Relaxed structures from a DFT study of interstitial O at the coincidence interface of CoAl(110) with Si-terminated 3C-SiC(111)

They can include metastable forms and reference structures, such as a clean host or a free molecule. Learned potentials proposed many of the starting structures, and made any amorphous part.

A slab (Al56C44Co56Si44, net moment 0.4 μB), relaxed in r2SCAN with the first 38 atoms held:
200
Lattice="0 7.9847 0 -11.2921 0 0 0 0 35.11" pbc="T T F"
Si -11.188 0.045 14.008
Si -6.07 1.522 14.032
Si -9.134 2.208 14.029
Si -0.865 2.932 14.034
Si -3.974 3.649 14.024
Si -7.078 4.422 14.046
Si -10.122 5.13 14.016
Si -8.123 7.303 14.042
Si -2.944 0.818 14.052
Si -1.915 5.816 14.061
Si -5.025 6.599 14.153
C -10.834 1.752 14.62
C -8.781 3.946 14.565
C -4.68 0.401 14.7
C -7.771 1.037 14.666
C -2.584 2.525 14.655
C -5.688 3.203 14.692
C -0.516 4.694 14.684
C -6.774 6.158 14.713
C -9.86 6.858 14.686
C -1.639 7.537 14.672
C -3.655 5.357 14.825
Co -10.761 5.861 16.419
Co -2.365 6.054 16.444
Co -5.13 1.89 16.463
Al -9.284 3.845 16.522
Al -6.525 7.849 16.493
Al -9.372 7.861 16.482
Al -0.927 0.012 16.556
Co -7.895 1.794 16.568
Co -10.766 1.88 16.613
Co -2.351 2.011 16.609
Al -6.412 3.841 16.59
Al -0.85 3.896 16.56
Al -3.637 3.96 16.584
Co -7.697 5.817 16.551
Co -5.023 5.899 16.621
Al -3.747 7.963 16.57
Si -2.925 0.62 6.511
Si -5.999 1.349 6.518
Si -9.079 2.07 6.507
Si -0.871 2.796 6.5
Si -3.949 3.526 6.508
Si -7.024 4.25 6.507
Si -10.113 4.975 6.502
Si -1.899 5.706 6.507
Si -4.977 6.436 6.508
Si -8.06 7.16 6.509
Si -11.139 7.878 6.506
C -4.64 0.17 7.13
C -7.718 0.894 7.124
C -10.801 1.618 7.106
C -2.589 2.347 7.111
C -5.665 3.075 7.122
C -8.747 3.799 7.106
C -0.54 4.52 7.108
C -3.618 5.253 7.113
C -6.697 5.978 7.111
C -9.778 6.697 7.112
C -1.565 7.426 7.121
Si -4.648 0.194 9.027
Si -7.724 0.918 9.021
Si -10.808 1.645 9.004
Si -2.596 2.373 9.008
Si -5.672 3.103 9.019
Si -8.752 3.823 9.004
Si -0.545 4.545 9.004
Si -3.622 5.279 9.014
Si -6.699 6.001 9.013
Si -9.785 6.722 9.011
Si -1.574 7.452 9.019
C -9.448 0.458 9.627
C -1.235 1.192 9.628
C -4.312 1.919 9.639
C -7.389 2.644 9.631
C -10.47 3.367 9.62
C -2.262 4.094 9.629
C -5.336 4.826 9.645
C -8.417 5.543 9.63
C -0.215 6.265 9.629
C -3.29 6.996 9.656
C -6.363 7.716 9.654
Si -9.457 0.485 11.515
Si -1.238 1.219 11.519
Si -4.317 1.936 11.529
Si -7.396 2.665 11.522
Si -10.47 3.388 11.512
Si -2.259 4.11 11.518
Si -5.338 4.851 11.542
Si -8.423 5.565 11.52
Si -0.22 6.284 11.519
Si -3.295 7.018 11.557
Si -6.369 7.739 11.553
C -11.182 0.022 12.125
C -6.035 1.481 12.146
C -9.109 2.201 12.125
C -0.894 2.944 12.133
C -3.977 3.663 12.147
C -10.143 5.116 12.127
C -2.951 0.763 12.156
C -7.048 4.389 12.152
C -1.941 5.821 12.166
C -5.005 6.56 12.221
C -8.1 7.285 12.154
Al -9.324 1.876 18.53
Al -6.497 1.878 18.536
Co -10.737 3.902 18.526
Co -7.9 3.866 18.519
Al -9.324 5.872 18.473
Al -0.866 5.915 18.486
Co -7.92 7.844 18.524
Co -10.74 7.87 18.529
Co -5.119 7.89 18.543
Co -2.287 7.929 18.541
Al -3.709 1.913 18.556
Al -0.867 1.917 18.556
Co -5.059 3.894 18.567
Co -2.268 3.93 18.558
Al -6.483 5.871 18.59
Al -3.665 5.921 18.578
Co -10.735 1.9 20.541
Co -7.923 1.894 20.539
Co -5.098 1.898 20.549
Al -9.326 3.892 20.528
Al -6.502 3.888 20.547
Al -0.852 3.904 20.538
Co -10.736 5.89 20.516
Co -7.92 5.875 20.54
Co -2.263 5.905 20.542
Al -9.327 7.877 20.525
Al -6.513 7.881 20.543
Al -3.686 7.894 20.55
Al -0.855 7.891 20.534
Co -2.265 1.904 20.556
Al -3.674 3.902 20.559
Co -5.089 5.893 20.569
Al -9.329 1.898 22.545
Al -0.853 1.899 22.548
Co -10.736 3.898 22.532
Co -7.918 3.893 22.539
Co -5.094 3.891 22.546
Co -2.265 3.897 22.541
Al -9.329 5.888 22.542
Al -0.853 5.893 22.544
Co -10.737 7.885 22.529
Co -7.919 7.885 22.533
Co -5.094 7.891 22.543
Co -2.266 7.886 22.541
Al -6.508 1.897 22.552
Al -3.68 1.898 22.555
Al -6.506 5.888 22.551
Al -3.678 5.893 22.555
Co -10.738 1.898 24.541
Co -7.917 1.897 24.54
Co -5.093 1.898 24.548
Co -2.267 1.898 24.541
Al -9.327 3.895 24.543
Al -6.506 3.894 24.547
Al -3.68 3.894 24.547
Al -0.855 3.895 24.544
Co -10.737 5.891 24.541
Co -7.918 5.892 24.539
Co -5.093 5.89 24.544
Co -2.266 5.889 24.541
Al -9.329 7.886 24.543
Al -6.505 7.887 24.546
Al -3.68 7.887 24.546
Al -0.855 7.886 24.543
Co -10.738 3.893 26.517
Co -7.916 3.894 26.517
Co -5.092 3.896 26.518
Co -2.268 3.893 26.518
Co -10.738 7.888 26.517
Co -7.916 7.887 26.517
Co -5.093 7.885 26.517
Co -2.268 7.887 26.517
Al -9.326 1.898 26.585
Al -6.504 1.898 26.585
Al -3.68 1.898 26.585
Al -0.857 1.898 26.585
Al -9.327 5.891 26.584
Al -6.506 5.89 26.585
Al -3.679 5.891 26.585
Al -0.857 5.89 26.584
Co -10.738 1.897 28.571
Co -7.916 1.899 28.572
Co -5.093 1.897 28.571
Co -2.268 1.897 28.571
Al -9.327 3.894 28.596
Al -6.504 3.894 28.596
Al -3.679 3.894 28.596
Al -0.858 3.894 28.597
Co -10.738 5.89 28.57
Co -7.916 5.889 28.571
Co -5.092 5.89 28.573
Co -2.268 5.89 28.571
Al -9.326 7.886 28.597
Al -6.505 7.886 28.596
Al -3.68 7.886 28.596
Al -0.857 7.886 28.596

A slab (Al56C44Co56OSi44, net moment 0.4 μB), relaxed in r2SCAN with the first 38 atoms held:
201
Lattice="0 7.9847 0 -11.2921 0 0 0 0 35.11" pbc="T T F"
Si -11.187 0.045 14.008
Si -6.07 1.523 14.032
Si -9.134 2.209 14.029
Si -0.865 2.932 14.034
Si -3.974 3.649 14.024
Si -7.078 4.422 14.046
Si -10.122 5.13 14.016
Si -8.123 7.303 14.042
Si -2.944 0.818 14.053
Si -1.914 5.816 14.061
Si -5.025 6.6 14.153
C -10.834 1.752 14.62
C -8.781 3.946 14.565
C -4.68 0.401 14.7
C -7.77 1.037 14.666
C -2.584 2.525 14.655
C -5.688 3.203 14.692
C -0.515 4.695 14.684
C -6.773 6.158 14.713
C -9.86 6.859 14.686
C -1.639 7.537 14.672
C -3.655 5.357 14.825
Co -10.761 5.861 16.419
Co -2.365 6.054 16.444
Co -5.13 1.89 16.463
Al -9.284 3.845 16.522
Al -6.524 7.85 16.493
Al -9.372 7.861 16.482
Al -0.927 0.012 16.556
Co -7.895 1.794 16.568
Co -10.766 1.88 16.614
Co -2.351 2.011 16.609
Al -6.412 3.842 16.59
Al -0.85 3.897 16.56
Al -3.637 3.96 16.584
Co -7.697 5.817 16.551
Co -5.023 5.9 16.621
Al -3.747 7.962 16.569
O -3.773 7.38 5.316
Si -3.081 0.44 6.531
Si -9.071 2.078 6.503
Si -0.875 2.761 6.452
Si -3.978 3.536 6.472
Si -6.995 4.262 6.469
Si -10.11 4.964 6.49
Si -1.882 5.68 6.508
Si -4.787 6.603 6.519
Si -8.053 7.184 6.465
Si -11.149 7.877 6.493
Si -5.996 1.343 6.623
C -2.633 2.257 6.954
C -6.602 6.028 6.956
C -7.732 0.9 7.143
C -10.798 1.615 7.095
C -5.67 3.089 7.137
C -8.723 3.815 7.091
C -0.538 4.483 7.096
C -3.606 5.249 7.114
C -9.775 6.693 7.089
C -1.58 7.415 7.109
C -4.701 0.221 7.387
Si -7.734 0.918 9.039
Si -10.808 1.644 8.992
Si -2.613 2.342 8.953
Si -5.672 3.11 9.03
Si -8.743 3.826 8.989
Si -0.54 4.531 8.988
Si -3.618 5.275 9.014
Si -6.668 6.024 8.96
Si -9.782 6.721 8.989
Si -1.575 7.443 9.014
Si -4.671 0.21 9.175
C -9.457 0.454 9.626
C -1.241 1.19 9.606
C -7.39 2.647 9.636
C -10.461 3.364 9.611
C -2.263 4.07 9.59
C -5.335 4.838 9.634
C -8.395 5.552 9.588
C -0.213 6.256 9.614
C -4.308 1.945 9.682
C -3.283 6.986 9.69
C -6.391 7.711 9.702
Si -9.464 0.484 11.515
Si -1.242 1.22 11.508
Si -7.398 2.666 11.524
Si -10.466 3.387 11.504
Si -2.258 4.1 11.502
Si -5.34 4.859 11.539
Si -8.415 5.569 11.501
Si -0.217 6.28 11.509
Si -4.312 1.952 11.552
Si -3.285 7.009 11.575
Si -6.386 7.734 11.579
C -11.188 0.02 12.118
C -9.11 2.2 12.124
C -0.892 2.942 12.125
C -7.048 4.393 12.148
C -10.136 5.115 12.115
C -2.95 0.763 12.16
C -6.036 1.483 12.15
C -3.975 3.676 12.152
C -1.934 5.81 12.164
C -5.005 6.562 12.229
C -8.112 7.283 12.162
Al -9.325 1.875 18.529
Al -6.497 1.877 18.535
Co -10.737 3.902 18.526
Co -7.9 3.865 18.519
Al -9.325 5.871 18.472
Al -0.866 5.914 18.485
Co -7.92 7.843 18.524
Co -10.74 7.869 18.529
Co -5.12 7.889 18.543
Co -2.288 7.928 18.541
Al -3.709 1.912 18.556
Al -0.867 1.916 18.556
Co -5.059 3.893 18.566
Co -2.268 3.929 18.558
Al -6.484 5.87 18.59
Al -3.665 5.921 18.578
Co -10.735 1.898 20.54
Co -7.923 1.892 20.538
Co -5.098 1.897 20.548
Al -9.326 3.89 20.527
Al -6.503 3.887 20.546
Al -0.852 3.903 20.537
Co -10.736 5.889 20.515
Co -7.92 5.874 20.539
Co -2.263 5.904 20.541
Al -9.327 7.876 20.524
Al -6.513 7.879 20.543
Al -3.687 7.893 20.549
Al -0.855 7.889 20.533
Co -2.265 1.903 20.555
Al -3.674 3.901 20.558
Co -5.089 5.892 20.568
Al -9.329 1.896 22.544
Al -0.853 1.897 22.547
Co -10.736 3.896 22.531
Co -7.918 3.891 22.538
Co -5.094 3.889 22.545
Co -2.265 3.896 22.541
Al -9.329 5.887 22.541
Al -6.506 5.887 22.55
Al -0.853 5.891 22.543
Co -10.737 7.883 22.528
Co -7.92 7.883 22.532
Co -5.095 7.889 22.542
Co -2.266 7.884 22.54
Al -6.508 1.896 22.551
Al -3.68 1.897 22.554
Al -3.678 5.892 22.553
Co -10.738 1.896 24.539
Co -7.917 1.895 24.539
Co -5.093 1.896 24.546
Co -2.268 1.896 24.54
Al -9.328 3.893 24.542
Al -6.506 3.892 24.545
Al -3.68 3.892 24.546
Al -0.855 3.893 24.543
Co -10.737 5.889 24.54
Co -7.918 5.89 24.538
Co -5.093 5.888 24.542
Co -2.266 5.887 24.54
Al -9.329 7.884 24.542
Al -6.505 7.885 24.545
Al -3.68 7.885 24.545
Al -0.856 7.884 24.542
Co -10.738 3.891 26.515
Co -7.916 3.892 26.515
Co -5.092 3.894 26.516
Co -2.268 3.891 26.516
Co -10.738 7.886 26.515
Co -7.916 7.885 26.516
Co -5.093 7.882 26.516
Co -2.268 7.885 26.515
Al -9.326 1.896 26.583
Al -6.504 1.896 26.584
Al -3.681 1.896 26.584
Al -0.858 1.896 26.583
Al -9.328 5.888 26.582
Al -6.506 5.888 26.583
Al -3.679 5.888 26.584
Al -0.857 5.888 26.583
Co -10.738 1.896 28.569
Co -7.916 1.897 28.569
Co -5.093 1.896 28.569
Co -2.269 1.895 28.569
Al -9.327 3.892 28.595
Al -6.504 3.892 28.594
Al -3.68 3.892 28.595
Al -0.858 3.892 28.595
Co -10.738 5.888 28.569
Co -7.916 5.887 28.569
Co -5.092 5.888 28.57
Co -2.268 5.888 28.569
Al -9.326 7.884 28.596
Al -6.505 7.884 28.595
Al -3.68 7.884 28.595
Al -0.858 7.884 28.595

A slab (Al56C44Co56OSi44, net moment 2.4 μB), relaxed in r2SCAN with the first 38 atoms held:
201
Lattice="0 7.9847 0 -11.2921 0 0 0 0 35.11" pbc="T T F"
Si -11.187 0.045 14.008
Si -6.07 1.523 14.032
Si -9.134 2.209 14.029
Si -0.865 2.932 14.034
Si -3.974 3.649 14.024
Si -7.078 4.422 14.046
Si -10.122 5.13 14.016
Si -8.123 7.303 14.042
Si -2.944 0.818 14.053
Si -1.914 5.816 14.061
Si -5.025 6.6 14.153
C -10.834 1.752 14.62
C -8.781 3.946 14.565
C -4.68 0.401 14.7
C -7.77 1.037 14.666
C -2.584 2.525 14.655
C -5.688 3.203 14.692
C -0.515 4.695 14.684
C -6.773 6.158 14.713
C -9.86 6.859 14.686
C -1.639 7.537 14.672
C -3.655 5.357 14.825
Co -10.761 5.861 16.419
Co -2.365 6.054 16.444
Co -5.13 1.89 16.463
Al -9.284 3.845 16.522
Al -6.524 7.85 16.493
Al -9.372 7.861 16.482
Al -0.927 0.012 16.556
Co -7.895 1.794 16.568
Co -10.766 1.88 16.614
Co -2.351 2.011 16.609
Al -6.412 3.842 16.59
Al -0.85 3.897 16.56
Al -3.637 3.96 16.584
Co -7.697 5.817 16.551
Co -5.023 5.9 16.621
Al -3.747 7.962 16.569
O -5.74 7.85 5.322
Si -3.958 3.545 6.429
Si -5.937 1.106 6.543
Si -9.056 2.057 6.501
Si -0.871 2.802 6.486
Si -7.016 4.232 6.462
Si -10.121 4.973 6.484
Si -1.904 5.746 6.459
Si -5.103 6.691 6.506
Si -8.088 7.124 6.508
Si -11.152 7.872 6.514
Si -2.937 0.616 6.619
C -3.695 5.337 6.95
C -5.667 2.963 6.969
C -7.703 0.855 7.118
C -10.792 1.62 7.092
C -2.596 2.375 7.094
C -8.74 3.795 7.086
C -0.558 4.532 7.083
C -6.704 5.961 7.111
C -9.802 6.688 7.119
C -1.563 7.435 7.159
C -4.564 0.194 7.395
Si -3.647 5.308 8.949
Si -7.724 0.901 9.02
Si -10.809 1.646 8.993
Si -2.603 2.385 8.999
Si -5.67 3.063 8.959
Si -8.752 3.82 8.987
Si -0.551 4.554 8.982
Si -6.702 5.993 9.01
Si -9.791 6.717 9.011
Si -1.573 7.451 9.047
Si -4.619 0.193 9.182
C -9.45 0.455 9.622
C -1.238 1.202 9.626
C -7.385 2.636 9.608
C -10.473 3.371 9.604
C -2.28 4.117 9.586
C -5.339 4.803 9.591
C -8.418 5.538 9.624
C -0.215 6.262 9.638
C -4.305 1.942 9.678
C -3.273 6.973 9.708
C -6.368 7.701 9.689
Si -9.46 0.485 11.513
Si -1.241 1.223 11.517
Si -4.316 1.952 11.549
Si -7.394 2.663 11.51
Si -10.472 3.39 11.501
Si -2.266 4.121 11.499
Si -5.336 4.842 11.52
Si -8.424 5.562 11.516
Si -0.218 6.281 11.524
Si -3.285 7.001 11.585
Si -6.379 7.732 11.571
C -11.184 0.023 12.123
C -6.037 1.481 12.148
C -9.109 2.203 12.116
C -0.899 2.951 12.121
C -3.975 3.675 12.15
C -7.046 4.387 12.142
C -10.142 5.113 12.127
C -2.953 0.762 12.159
C -1.933 5.815 12.178
C -5.007 6.551 12.22
C -8.109 7.282 12.159
Al -9.325 1.876 18.53
Al -6.497 1.878 18.536
Co -10.737 3.902 18.526
Co -7.9 3.865 18.519
Al -9.324 5.872 18.473
Al -0.866 5.914 18.486
Co -7.92 7.844 18.524
Co -10.74 7.87 18.529
Co -5.12 7.889 18.543
Co -2.288 7.928 18.541
Al -3.709 1.913 18.556
Al -0.867 1.917 18.556
Co -5.059 3.894 18.567
Co -2.268 3.93 18.558
Al -6.484 5.871 18.59
Al -3.665 5.921 18.578
Co -10.734 1.9 20.541
Co -7.923 1.893 20.539
Co -5.098 1.898 20.549
Al -9.326 3.892 20.528
Al -6.503 3.888 20.547
Al -0.852 3.904 20.538
Co -10.736 5.89 20.516
Co -7.92 5.875 20.54
Co -2.263 5.905 20.542
Al -9.327 7.877 20.525
Al -6.513 7.88 20.543
Al -3.686 7.894 20.55
Al -0.855 7.89 20.534
Co -2.265 1.904 20.556
Al -3.674 3.902 20.559
Co -5.089 5.893 20.569
Al -9.329 1.898 22.545
Al -0.853 1.898 22.548
Co -10.736 3.897 22.532
Co -7.918 3.893 22.539
Co -5.093 3.891 22.546
Co -2.265 3.897 22.542
Al -9.329 5.888 22.542
Al -0.853 5.893 22.544
Co -10.737 7.884 22.529
Co -7.919 7.885 22.534
Co -5.094 7.89 22.543
Co -2.266 7.886 22.541
Al -6.508 1.897 22.552
Al -3.68 1.898 22.555
Al -6.506 5.888 22.551
Al -3.678 5.893 22.554
Co -10.737 1.898 24.541
Co -7.917 1.896 24.54
Co -5.093 1.898 24.547
Co -2.267 1.898 24.541
Al -9.327 3.895 24.543
Al -6.506 3.894 24.546
Al -3.68 3.894 24.547
Al -0.854 3.895 24.544
Co -10.737 5.891 24.541
Co -7.918 5.892 24.539
Co -5.093 5.89 24.543
Co -2.266 5.889 24.541
Al -9.329 7.886 24.543
Al -6.505 7.887 24.546
Al -3.68 7.887 24.546
Al -0.855 7.886 24.543
Co -10.738 3.893 26.517
Co -7.916 3.894 26.516
Co -5.092 3.896 26.517
Co -2.268 3.893 26.518
Co -10.738 7.888 26.517
Co -7.916 7.887 26.517
Co -5.093 7.884 26.517
Co -2.268 7.887 26.517
Al -9.326 1.898 26.584
Al -6.504 1.898 26.585
Al -3.681 1.897 26.585
Al -0.857 1.898 26.584
Al -9.327 5.89 26.584
Al -6.506 5.89 26.585
Al -3.678 5.89 26.585
Al -0.857 5.89 26.584
Co -10.738 1.898 28.571
Co -7.915 1.899 28.571
Co -5.092 1.898 28.57
Co -2.269 1.897 28.571
Al -9.327 3.894 28.596
Al -6.504 3.894 28.596
Al -3.68 3.894 28.596
Al -0.858 3.894 28.597
Co -10.738 5.89 28.571
Co -7.916 5.889 28.57
Co -5.092 5.89 28.572
Co -2.268 5.89 28.57
Al -9.326 7.886 28.597
Al -6.505 7.886 28.596
Al -3.68 7.886 28.596
Al -0.858 7.886 28.596

A slab (Al56C44Co56OSi44, net moment 0.5 μB), relaxed in r2SCAN with the first 38 atoms held:
201
Lattice="0 7.9847 0 -11.2921 0 0 0 0 35.11" pbc="T T F"
Si -11.187 0.045 14.008
Si -6.07 1.523 14.032
Si -9.134 2.209 14.029
Si -0.865 2.932 14.034
Si -3.974 3.649 14.024
Si -7.078 4.422 14.046
Si -10.122 5.13 14.016
Si -8.123 7.303 14.042
Si -2.944 0.818 14.053
Si -1.914 5.816 14.061
Si -5.025 6.6 14.153
C -10.834 1.752 14.62
C -8.781 3.946 14.565
C -4.68 0.401 14.7
C -7.77 1.037 14.666
C -2.584 2.525 14.655
C -5.688 3.203 14.692
C -0.515 4.695 14.684
C -6.773 6.158 14.713
C -9.86 6.859 14.686
C -1.639 7.537 14.672
C -3.655 5.357 14.825
Co -10.761 5.861 16.419
Co -2.365 6.054 16.444
Co -5.13 1.89 16.463
Al -9.284 3.845 16.522
Al -6.524 7.85 16.493
Al -9.372 7.861 16.482
Al -0.927 0.012 16.556
Co -7.895 1.794 16.568
Co -10.766 1.88 16.614
Co -2.351 2.011 16.609
Al -6.412 3.842 16.59
Al -0.85 3.897 16.56
Al -3.637 3.96 16.584
Co -7.697 5.817 16.551
Co -5.023 5.9 16.621
Al -3.747 7.962 16.569
O -7.5 1.982 5.329
Si -2.957 0.646 6.445
Si -0.834 2.793 6.444
Si -6.281 1.452 6.52
Si -8.8 2.034 6.53
Si -3.96 3.523 6.488
Si -7.004 4.296 6.517
Si -10.098 4.948 6.499
Si -1.897 5.708 6.479
Si -5.012 6.433 6.472
Si -11.124 7.857 6.463
Si -8.05 7.147 6.633
C -4.744 0.235 6.962
C -10.677 1.619 6.954
C -2.571 2.351 7.075
C -5.682 3.088 7.123
C -8.711 3.788 7.107
C -0.536 4.513 7.088
C -3.627 5.264 7.087
C -9.786 6.67 7.12
C -1.578 7.447 7.08
C -6.687 5.987 7.177
C -7.74 0.798 7.399
Si -10.766 1.645 8.946
Si -4.683 0.215 8.962
Si -2.588 2.376 8.973
Si -5.672 3.103 9.024
Si -8.739 3.82 9.011
Si -0.545 4.542 8.985
Si -3.625 5.284 8.991
Si -9.793 6.716 9.022
Si -1.578 7.461 8.978
Si -6.692 6.002 9.057
Si -7.727 0.883 9.186
C -1.212 1.2 9.577
C -4.307 1.919 9.611
C -10.463 3.364 9.598
C -2.264 4.095 9.61
C -8.417 5.54 9.642
C -0.229 6.264 9.616
C -3.306 7.016 9.603
C -9.473 0.445 9.672
C -7.382 2.646 9.671
C -5.328 4.822 9.653
C -6.339 7.702 9.714
Si -9.477 0.483 11.541
Si -1.23 1.223 11.493
Si -4.312 1.932 11.514
Si -7.392 2.672 11.545
Si -10.47 3.386 11.501
Si -2.26 4.109 11.504
Si -5.329 4.847 11.548
Si -8.426 5.565 11.529
Si -0.229 6.284 11.51
Si -3.299 7.025 11.532
Si -6.35 7.731 11.586
C -11.196 0.019 12.13
C -2.946 0.765 12.137
C -9.112 2.203 12.129
C -0.893 2.944 12.122
C -3.973 3.657 12.142
C -10.148 5.116 12.123
C -6.027 1.482 12.153
C -7.044 4.396 12.162
C -1.949 5.823 12.152
C -4.993 6.554 12.232
C -8.1 7.286 12.159
Al -9.325 1.876 18.53
Al -6.497 1.878 18.535
Co -10.737 3.902 18.526
Co -7.9 3.865 18.519
Al -9.324 5.871 18.473
Al -0.866 5.914 18.485
Co -7.92 7.844 18.524
Co -10.74 7.869 18.529
Co -5.12 7.889 18.543
Co -2.287 7.928 18.541
Al -3.709 1.913 18.556
Al -0.867 1.917 18.556
Co -5.059 3.893 18.566
Co -2.268 3.93 18.558
Al -6.484 5.87 18.59
Al -3.665 5.921 18.578
Co -10.734 1.899 20.541
Co -7.923 1.893 20.538
Co -5.098 1.898 20.549
Al -9.326 3.891 20.527
Al -6.502 3.888 20.547
Al -0.852 3.904 20.538
Co -10.736 5.889 20.515
Co -7.92 5.875 20.54
Co -2.263 5.905 20.542
Al -9.327 7.877 20.525
Al -6.513 7.88 20.543
Al -3.686 7.894 20.55
Al -0.855 7.89 20.534
Co -2.265 1.903 20.556
Al -3.674 3.901 20.559
Co -5.089 5.892 20.568
Al -9.329 1.898 22.545
Al -0.853 1.898 22.548
Co -10.736 3.897 22.532
Co -7.918 3.892 22.539
Co -5.093 3.89 22.545
Co -2.265 3.897 22.541
Al -9.329 5.888 22.541
Al -0.853 5.892 22.544
Co -10.737 7.884 22.529
Co -7.919 7.884 22.533
Co -5.094 7.89 22.543
Co -2.266 7.885 22.541
Al -6.508 1.897 22.552
Al -3.68 1.898 22.555
Al -6.506 5.888 22.551
Al -3.678 5.893 22.554
Co -10.737 1.897 24.541
Co -7.917 1.896 24.54
Co -5.093 1.897 24.547
Co -2.267 1.898 24.541
Al -9.327 3.894 24.543
Al -6.506 3.893 24.546
Al -3.68 3.894 24.547
Al -0.854 3.894 24.544
Co -10.737 5.89 24.541
Co -7.918 5.892 24.539
Co -5.093 5.89 24.543
Co -2.266 5.889 24.541
Al -9.329 7.885 24.543
Al -6.505 7.886 24.546
Al -3.68 7.886 24.546
Al -0.855 7.885 24.543
Co -10.738 3.892 26.517
Co -7.916 3.894 26.516
Co -5.092 3.896 26.517
Co -2.268 3.892 26.518
Co -10.738 7.887 26.517
Co -7.916 7.887 26.517
Co -5.092 7.884 26.518
Co -2.268 7.886 26.517
Al -9.326 1.897 26.584
Al -6.504 1.897 26.585
Al -3.68 1.897 26.585
Al -0.857 1.897 26.584
Al -9.327 5.89 26.584
Al -6.506 5.89 26.584
Al -3.678 5.89 26.585
Al -0.857 5.89 26.584
Co -10.738 1.897 28.571
Co -7.915 1.898 28.571
Co -5.092 1.897 28.57
Co -2.269 1.897 28.571
Al -9.327 3.894 28.596
Al -6.504 3.894 28.596
Al -3.68 3.894 28.596
Al -0.858 3.894 28.596
Co -10.738 5.89 28.571
Co -7.916 5.889 28.57
Co -5.092 5.89 28.572
Co -2.268 5.89 28.57
Al -9.326 7.886 28.597
Al -6.505 7.886 28.596
Al -3.68 7.886 28.596
Al -0.857 7.886 28.596
